Relaxed structures from a DFT study of HBr adsorbed on bare monoclinic ZrO2(-111)

They can include metastable forms and reference structures, such as a clean host or a free molecule. Learned potentials proposed many of the starting structures, and made any amorphous part.

A slab (BrHO72Zr36), relaxed in r2SCAN+rVV10 with the first 36 atoms held:
110
Lattice="11.9703 0 0 -4.9808 11.1149 0 0 0 26" pbc="T T F"
O 8.003 3.232 5
O 2.352 6.937 5
O -3.298 10.642 5
O 10.682 0.442 5.446
O 5.032 4.147 5.446
O -0.619 7.852 5.446
O 4.436 0.532 5.537
O -1.214 4.237 5.537
O 5.106 7.942 5.537
O 8.232 0.659 5.926
Zr 9.528 2.347 5.899
O 2.582 4.364 5.926
Zr 3.877 6.052 5.899
O -3.069 8.069 5.926
Zr -1.773 9.757 5.899
O 1.8 2.027 6.142
O 8.12 5.732 6.142
O 2.47 9.437 6.142
Zr 3.832 2.599 6.155
Zr -1.819 6.304 6.155
Zr 4.501 10.009 6.155
Zr 6.307 0.128 6.431
Zr 0.589 0.353 6.428
Zr 0.657 3.833 6.431
Zr 6.909 4.058 6.428
Zr 6.976 7.538 6.431
Zr 1.258 7.763 6.428
O 5.876 2.143 6.948
O 0.226 5.848 6.948
O 6.546 9.553 6.948
O -0.562 2.257 7.149
O 5.758 5.962 7.149
O 0.108 9.667 7.149
O 8.593 3.098 7.498
O 2.943 6.803 7.498
O -2.708 10.508 7.498
O 3.766 2.962 8.146
O -1.868 6.658 8.138
O 4.452 10.379 8.133
O 6.687 0.214 8.512
O 1.047 3.921 8.511
O 7.368 7.631 8.51
O 0.242 0.305 8.737
O 6.562 4.011 8.742
O 0.912 7.7 8.746
Zr -0.099 5.761 9.049
Zr 6.21 9.482 9.049
Zr 5.521 2.081 9.075
O 4.25 0.465 9.208
O -1.405 4.18 9.2
O 4.915 7.887 9.168
Zr -0.281 2.3 9.274
Zr 6.045 6 9.286
Zr 0.395 9.696 9.279
Zr 8.613 3.606 9.519
Zr 2.975 7.309 9.509
Zr -2.68 11.023 9.521
O 9.74 1.723 9.603
O 4.098 5.433 9.623
O -1.566 9.135 9.596
Zr 8.445 0.131 9.744
Zr -2.845 7.54 9.749
Zr 2.835 3.807 9.806
O 2.457 9.306 10.045
O 1.752 1.904 10.08
O 8.109 5.599 10.065
O 7.297 1.977 10.293
O 1.656 5.648 10.322
O -4.001 9.398 10.3
O 4.541 2.923 10.687
O -1.076 6.648 10.668
O 5.215 10.336 10.669
O -0.28 2.816 11.308
O 6.098 6.591 11.279
O 0.411 10.136 11.311
O 3.233 7.38 11.634
O 8.887 3.635 11.668
O -2.389 11.091 11.661
O 8.087 0.051 11.847
O -3.173 7.476 11.853
O 2.506 3.711 11.968
Zr 1.349 1.846 12.338
Zr 7.765 5.576 12.349
Zr 2.133 9.223 12.336
Zr 7.637 2.058 12.367
Zr 2.033 5.779 12.377
Zr -3.614 9.49 12.37
O 6.509 3.905 12.52
O 0.187 0.18 12.581
Zr -1.129 6.997 12.648
Zr 5.16 10.726 12.649
O 0.901 7.562 12.687
O 5.68 1.533 12.825
Zr 4.564 3.396 12.805
Zr -1.224 3.562 12.914
O 0.104 5.225 12.875
Zr 5.149 7.284 12.894
O 6.457 8.982 12.938
Zr -0.481 10.876 12.929
O 3.94 5.466 13.191
O 9.52 1.655 13.258
O -1.736 9.07 13.268
O 3.99 9.162 13.341
O -2.342 5.462 13.351
O 3.138 1.53 13.595
O 0.296 2.647 13.8
O 6.668 6.369 13.773
O 1.051 10.049 13.8
H 3.22 1.876 14.507
Br 4.738 3.323 15.475

A slab (BrHO72Zr36), relaxed in r2SCAN+rVV10 with the first 36 atoms held:
110
Lattice="11.9703 0 0 -4.9808 11.1149 0 0 0 26" pbc="T T F"
O 8.003 3.232 5
O 2.352 6.937 5
O -3.298 10.642 5
O 10.682 0.442 5.446
O 5.032 4.147 5.446
O -0.619 7.852 5.446
O 4.436 0.532 5.537
O -1.214 4.237 5.537
O 5.106 7.942 5.537
O 8.232 0.659 5.926
Zr 9.528 2.347 5.899
O 2.582 4.364 5.926
Zr 3.877 6.052 5.899
O -3.069 8.069 5.926
Zr -1.773 9.757 5.899
O 1.8 2.027 6.142
O 8.12 5.732 6.142
O 2.47 9.437 6.142
Zr 3.832 2.599 6.155
Zr -1.819 6.304 6.155
Zr 4.501 10.009 6.155
Zr 6.307 0.128 6.431
Zr 0.589 0.353 6.428
Zr 0.657 3.833 6.431
Zr 6.909 4.058 6.428
Zr 6.976 7.538 6.431
Zr 1.258 7.763 6.428
O 5.876 2.143 6.948
O 0.226 5.848 6.948
O 6.546 9.553 6.948
O -0.562 2.257 7.149
O 5.758 5.962 7.149
O 0.108 9.667 7.149
O 8.593 3.098 7.498
O 2.943 6.803 7.498
O -2.708 10.508 7.498
O 3.775 2.961 8.14
O -1.874 6.661 8.139
O 4.448 10.37 8.137
O 6.692 0.216 8.51
O 1.046 3.921 8.512
O 7.364 7.626 8.51
O 0.242 0.303 8.739
O 6.56 4.009 8.739
O 0.91 7.712 8.738
Zr -0.107 5.771 9.049
Zr 6.212 9.478 9.049
Zr 5.536 2.072 9.056
O 4.248 0.471 9.198
O -1.399 4.178 9.2
O 4.917 7.885 9.189
Zr -0.276 2.293 9.29
Zr 6.041 5.997 9.288
Zr 0.392 9.702 9.286
Zr 8.619 3.609 9.517
Zr 2.968 7.317 9.515
Zr -2.684 11.02 9.518
O 9.744 1.721 9.607
O 4.093 5.429 9.617
O -1.561 9.131 9.605
Zr 8.449 0.127 9.753
Zr 2.806 3.826 9.769
Zr -2.851 7.537 9.756
O 1.778 1.894 10.074
O 8.098 5.598 10.07
O 2.447 9.306 10.064
O 7.302 1.978 10.289
O 1.648 5.682 10.299
O -4.005 9.388 10.298
O 4.552 2.927 10.677
O -1.087 6.645 10.671
O 5.232 10.345 10.672
O -0.249 2.81 11.311
O 6.081 6.55 11.3
O 0.418 10.214 11.306
O 8.915 3.645 11.656
O 3.247 7.364 11.652
O -2.399 11.053 11.656
O 8.112 0.055 11.854
O 2.468 3.758 11.878
O -3.186 7.464 11.86
Zr 1.434 1.844 12.38
Zr 7.681 2.069 12.365
Zr 7.752 5.55 12.365
Zr 2.03 5.782 12.372
Zr 2.101 9.258 12.376
Zr -3.618 9.478 12.377
O 6.533 3.881 12.561
O 0.218 0.171 12.652
Zr 4.507 3.304 12.687
Zr -1.144 7.006 12.653
O 0.887 7.584 12.663
Zr 5.178 10.716 12.653
O 5.763 1.54 12.886
Zr -1.187 3.555 12.908
O 0.106 5.246 12.894
Zr 5.128 7.266 12.897
O 6.436 8.951 12.917
Zr -0.52 10.965 12.9
O 9.551 1.663 13.272
O 3.897 5.404 13.256
O -1.749 9.077 13.275
O 3.307 1.734 13.373
O -2.348 5.46 13.363
O 3.977 9.168 13.36
O 0.335 2.663 13.809
O 6.629 6.331 13.807
O 1.004 10.081 13.807
Br 5.332 3.688 15.642
H 4.903 2.424 16.137

A slab (BrHO72Zr36), relaxed in r2SCAN+rVV10 with the first 36 atoms held:
110
Lattice="11.9703 0 0 -4.9808 11.1149 0 0 0 26" pbc="T T F"
O 8.003 3.232 5
O 2.352 6.937 5
O -3.298 10.642 5
O 10.682 0.442 5.446
O 5.032 4.147 5.446
O -0.619 7.852 5.446
O 4.436 0.532 5.537
O -1.214 4.237 5.537
O 5.106 7.942 5.537
O 8.232 0.659 5.926
Zr 9.528 2.347 5.899
O 2.582 4.364 5.926
Zr 3.877 6.052 5.899
O -3.069 8.069 5.926
Zr -1.773 9.757 5.899
O 1.8 2.027 6.142
O 8.12 5.732 6.142
O 2.47 9.437 6.142
Zr 3.832 2.599 6.155
Zr -1.819 6.304 6.155
Zr 4.501 10.009 6.155
Zr 6.307 0.128 6.431
Zr 0.589 0.353 6.428
Zr 0.657 3.833 6.431
Zr 6.909 4.058 6.428
Zr 6.976 7.538 6.431
Zr 1.258 7.763 6.428
O 5.876 2.143 6.948
O 0.226 5.848 6.948
O 6.546 9.553 6.948
O -0.562 2.257 7.149
O 5.758 5.962 7.149
O 0.108 9.667 7.149
O 8.593 3.098 7.498
O 2.943 6.803 7.498
O -2.708 10.508 7.498
O 3.776 2.957 8.139
O -1.872 6.666 8.137
O 4.445 10.372 8.14
O 6.696 0.216 8.512
O 1.045 3.922 8.509
O 7.361 7.626 8.51
O 0.24 0.304 8.739
O 6.56 4.007 8.738
O 0.911 7.713 8.739
Zr 5.543 2.067 9.049
Zr -0.108 5.773 9.049
Zr 6.206 9.482 9.055
O 4.251 0.473 9.198
O -1.403 4.18 9.187
O 4.918 7.881 9.197
Zr -0.279 2.292 9.288
Zr 6.042 5.997 9.286
Zr 0.394 9.703 9.29
Zr 8.618 3.613 9.515
Zr 2.966 7.315 9.518
Zr -2.682 11.02 9.517
O 9.744 1.725 9.619
O 4.089 5.427 9.607
O -1.557 9.132 9.609
Zr 8.457 0.122 9.768
Zr 2.8 3.833 9.756
Zr -2.851 7.537 9.753
O 1.778 1.893 10.07
O 8.098 5.601 10.064
O 2.447 9.304 10.075
O 7.298 1.977 10.299
O 1.645 5.684 10.298
O -3.999 9.388 10.289
O 4.563 2.94 10.671
O -1.088 6.639 10.672
O 5.22 10.335 10.677
O -0.238 2.85 11.299
O 6.069 6.513 11.306
O 0.421 10.223 11.311
O 8.898 3.66 11.652
O 3.252 7.349 11.656
O -2.385 11.057 11.657
O 8.119 0.054 11.878
O 2.465 3.761 11.86
O -3.188 7.466 11.854
Zr 1.432 1.847 12.364
Zr 7.681 2.079 12.371
Zr 7.752 5.555 12.374
Zr 2.032 5.775 12.376
Zr 2.103 9.256 12.379
Zr -3.619 9.481 12.364
O 0.212 0.179 12.554
O 0.888 7.583 12.65
Zr 4.506 3.303 12.652
O 6.537 3.881 12.66
Zr -1.141 7.012 12.653
Zr 5.176 10.716 12.686
O 5.757 1.544 12.896
Zr -1.192 3.562 12.898
O 0.117 5.249 12.919
Zr 5.131 7.262 12.901
O 6.434 8.952 12.889
Zr -0.517 10.967 12.908
O 9.548 1.7 13.255
O 3.902 5.375 13.274
O -1.749 9.075 13.271
O 3.302 1.756 13.363
O -2.342 5.464 13.36
O 3.976 9.146 13.373
O 0.309 2.627 13.807
O 6.654 6.377 13.807
O 1.005 10.074 13.809
Br 6.014 11.105 15.642
H 5.607 9.835 16.142

A slab (BrHO72Zr36), relaxed in r2SCAN+rVV10 with the first 36 atoms held:
110
Lattice="11.9703 0 0 -4.9808 11.1149 0 0 0 26" pbc="T T F"
O 8.003 3.232 5
O 2.352 6.937 5
O -3.298 10.642 5
O 10.682 0.442 5.446
O 5.032 4.147 5.446
O -0.619 7.852 5.446
O 4.436 0.532 5.537
O -1.214 4.237 5.537
O 5.106 7.942 5.537
O 8.232 0.659 5.926
Zr 9.528 2.347 5.899
O 2.582 4.364 5.926
Zr 3.877 6.052 5.899
O -3.069 8.069 5.926
Zr -1.773 9.757 5.899
O 1.8 2.027 6.142
O 8.12 5.732 6.142
O 2.47 9.437 6.142
Zr 3.832 2.599 6.155
Zr -1.819 6.304 6.155
Zr 4.501 10.009 6.155
Zr 6.307 0.128 6.431
Zr 0.589 0.353 6.428
Zr 0.657 3.833 6.431
Zr 6.909 4.058 6.428
Zr 6.976 7.538 6.431
Zr 1.258 7.763 6.428
O 5.876 2.143 6.948
O 0.226 5.848 6.948
O 6.546 9.553 6.948
O -0.562 2.257 7.149
O 5.758 5.962 7.149
O 0.108 9.667 7.149
O 8.593 3.098 7.498
O 2.943 6.803 7.498
O -2.708 10.508 7.498
O 3.774 2.956 8.136
O -1.879 6.667 8.14
O 4.449 10.385 8.128
O 6.692 0.22 8.51
O 1.046 3.915 8.512
O 7.369 7.622 8.511
O 0.244 0.31 8.739
O 6.565 4.013 8.731
O 0.911 7.719 8.742
Zr 5.54 2.066 9.048
Zr -0.112 5.781 9.043
Zr 6.225 9.475 9.054
O 4.247 0.472 9.206
O -1.399 4.175 9.192
O 4.92 7.881 9.171
Zr -0.281 2.294 9.299
Zr 6.046 6.003 9.285
Zr 0.392 9.714 9.308
Zr 8.615 3.618 9.505
Zr 2.969 7.326 9.515
Zr -2.689 10.985 9.512
O 9.753 1.726 9.633
O 4.092 5.432 9.603
O -1.553 9.13 9.604
Zr 8.448 0.125 9.744
Zr 2.807 3.852 9.744
Zr -2.863 7.552 9.782
O 1.794 1.878 10.083
O 8.099 5.6 10.078
O 2.446 9.312 10.071
O 7.302 1.991 10.295
O 1.649 5.69 10.29
O -3.995 9.393 10.298
O 5.178 10.298 10.636
O 4.576 2.957 10.655
O -1.094 6.635 10.665
O -0.196 2.879 11.326
O 6.068 6.543 11.298
O 0.439 10.255 11.329
O 8.945 3.647 11.641
O 3.272 7.348 11.642
O -2.368 11.063 11.67
O 2.467 3.752 11.842
O 8.138 0.074 11.863
O -3.205 7.485 11.884
O 0.155 0.251 12.326
Zr 1.544 1.768 12.261
Zr 7.688 2.068 12.375
Zr 7.749 5.59 12.377
Zr 2.05 5.761 12.371
Zr 2.111 9.256 12.377
Zr -3.583 9.507 12.489
Zr 4.544 3.335 12.631
O 6.572 3.895 12.609
Zr -1.105 7.002 12.637
O 0.928 7.554 12.648
Zr 5.194 10.726 12.6
Zr -1.256 3.59 12.836
O 5.803 1.558 12.937
O 0.145 5.186 12.929
Zr 5.131 7.298 12.894
O 6.434 8.994 12.863
Zr -0.507 10.949 12.975
O -1.556 8.982 13.087
O 9.594 1.715 13.276
O 3.36 1.801 13.288
O -2.331 5.435 13.336
O 3.922 5.373 13.254
O 3.988 9.164 13.342
O 6.655 6.4 13.798
O 1.047 10.075 13.825
O 0.365 2.612 13.896
H 0.302 1.963 14.607
Br -3.239 10.703 14.948

A slab (BrHO72Zr36), relaxed in r2SCAN+rVV10 with the first 36 atoms held:
110
Lattice="11.9703 0 0 -4.9808 11.1149 0 0 0 26" pbc="T T F"
O 8.003 3.232 5
O 2.352 6.937 5
O -3.298 10.642 5
O 10.682 0.442 5.446
O 5.032 4.147 5.446
O -0.619 7.852 5.446
O 4.436 0.532 5.537
O -1.214 4.237 5.537
O 5.106 7.942 5.537
O 8.232 0.659 5.926
Zr 9.528 2.347 5.899
O 2.582 4.364 5.926
Zr 3.877 6.052 5.899
O -3.069 8.069 5.926
Zr -1.773 9.757 5.899
O 1.8 2.027 6.142
O 8.12 5.732 6.142
O 2.47 9.437 6.142
Zr 3.832 2.599 6.155
Zr -1.819 6.304 6.155
Zr 4.501 10.009 6.155
Zr 6.307 0.128 6.431
Zr 0.589 0.353 6.428
Zr 0.657 3.833 6.431
Zr 6.909 4.058 6.428
Zr 6.976 7.538 6.431
Zr 1.258 7.763 6.428
O 5.876 2.143 6.948
O 0.226 5.848 6.948
O 6.546 9.553 6.948
O -0.562 2.257 7.149
O 5.758 5.962 7.149
O 0.108 9.667 7.149
O 8.593 3.098 7.498
O 2.943 6.803 7.498
O -2.708 10.508 7.498
O 3.776 2.956 8.138
O -1.875 6.666 8.138
O 4.446 10.37 8.134
O 6.691 0.217 8.509
O 1.045 3.92 8.51
O 7.365 7.626 8.512
O 0.241 0.302 8.74
O 6.562 4.01 8.736
O 0.909 7.713 8.737
Zr 5.541 2.069 9.049
Zr -0.11 5.774 9.047
Zr 6.215 9.477 9.051
O 4.248 0.473 9.207
O -1.402 4.178 9.186
O 4.921 7.88 9.194
Zr -0.278 2.292 9.289
Zr 6.043 5.997 9.289
Zr 0.391 9.702 9.289
Zr 8.62 3.613 9.517
Zr 2.968 7.316 9.516
Zr -2.686 11.011 9.523
O 9.746 1.722 9.618
O 4.09 5.427 9.604
O -1.559 9.132 9.609
Zr 8.447 0.126 9.75
Zr 2.8 3.835 9.754
Zr -2.855 7.541 9.764
O 1.783 1.887 10.071
O 8.1 5.599 10.074
O 2.446 9.303 10.067
O 7.299 1.983 10.294
O 1.647 5.686 10.295
O -4.002 9.39 10.306
O 4.569 2.947 10.667
O -1.091 6.64 10.667
O 5.208 10.33 10.654
O -0.232 2.854 11.298
O 6.067 6.509 11.311
O 0.426 10.226 11.309
O 8.913 3.647 11.657
O 3.261 7.35 11.653
O -2.388 11.047 11.68
O 8.114 0.057 11.854
O 2.47 3.762 11.854
O -3.194 7.471 11.865
Zr 1.444 1.846 12.355
Zr 7.692 2.072 12.372
Zr 7.759 5.554 12.381
Zr 2.041 5.773 12.375
Zr 2.108 9.253 12.376
Zr -3.612 9.483 12.41
O 0.188 0.193 12.527
Zr 4.516 3.308 12.648
Zr -1.131 7.007 12.646
O 0.9 7.577 12.646
Zr 5.173 10.718 12.629
O 6.55 3.878 12.666
O 5.769 1.541 12.889
Zr -1.176 3.556 12.905
O 0.128 5.24 12.92
Zr 5.137 7.267 12.907
O 6.428 8.963 12.885
Zr -0.504 10.97 12.907
O -1.694 9.029 13.248
O 9.558 1.665 13.268
O 3.909 5.374 13.274
O 3.319 1.768 13.35
O -2.335 5.459 13.363
O 3.978 9.162 13.359
O 0.334 2.626 13.803
O 6.666 6.385 13.809
O 1.012 10.074 13.81
Br -3.56 10.574 15.437
H -2.776 9.456 15.844
